Computed properties of Pd5S5O3 (Cm)

This crystal was derived from Ni5O8 (C2/m; itself a constructed crystal) by replacing 62.5% of the O by S in an ordered pattern, then replacing Ni by Pd.

r2SCAN: meta-GGA DFT (our DFT code), gave the structure
PBEsol: plane-wave DFT (our DFT code), relaxed for itself

Computing times, on virtual CPUs of a shared AMD EPYC server
Method | k-points | One run
r2SCAN (our DFT code) | 6×6×6 | 3.8 min on 1 CPU
r2SCAN (VASP) | 6×6×6 | not given
PBEsol (our DFT code) | 6×6×6 | 2.2 min on 1 CPU
MS1 (VASP) | 6×6×6 | not given
r2SCAN (our DFT code, second run) | 6×6×6 | 2.5 min on 1 CPU
HSE06 (VASP) | 3×3×3 | not given
PBEsol+DMFT (w2dynamics) | 6×6×6 | not given
One run is the wall time to compute the 13-atom cell from scratch, at fixed geometry with those k-points, plus any analysis of its bands, orbitals and charges, which differs between methods. DMFT's k-points and times are for primitive cells, which can have fewer atoms, and one run covers its bands and all the iterations of its loop.

The formation energy's elemental references include the S8 molecule. The density of states is a broadened average over interpolated bands, and can be 20% or more from the value at the Fermi level itself.

Monoclinic, Cm (No. 8), with a = 11.355 Å, b = 6.616 Å, c = 5.716 Å, β = 93.4°
O 2a (0.0870, 0, 0.325), 2a (0.9320, 0, 0.657), 2a (0.5783, 0, 0.360)
S 2a (0.3805, 0, 0.609), 4b (0.1358, 0.246, 0.845), 4b (0.3705, 0.271, 0.162)
Pd 2a (0.0061, 0, 0.994), 4b (0.0040, 0.247, 0.496), 2a (0.2813, 0, 0.957), 2a (0.7142, 0, 0.092)

Property | r2SCAN | PBEsol
Formation energy (eV/atom) | −0.254 | −0.262
Volume per atom (Å³) | 16.49 | 16.14
Density of states within 0.4 eV of E_F (states/eV per atom) | 0.42 | 0.44

It has no band gap in r2SCAN, and the states at the Fermi level are mainly S p and Pd d. The hybrid HSEsol in our DFT code has no result, as it relaxes the crystal to another structure. The machine-learned potential MACE-MPA-0 has no result, as it relaxes the parent to another structure. Dynamical mean-field theory (PBEsol+DMFT in w2dynamics; U = 5.2 eV and J = 0.7 eV on Pd d; a static U of 8 eV on O p and 3 eV on S p) describes the paramagnet at 600 K. Such results depend on U and J, and some true Mott insulators stay metals. The paramagnet is a Fermi liquid. It has a mass enhancement of 1.1 and no large unscreened d moment.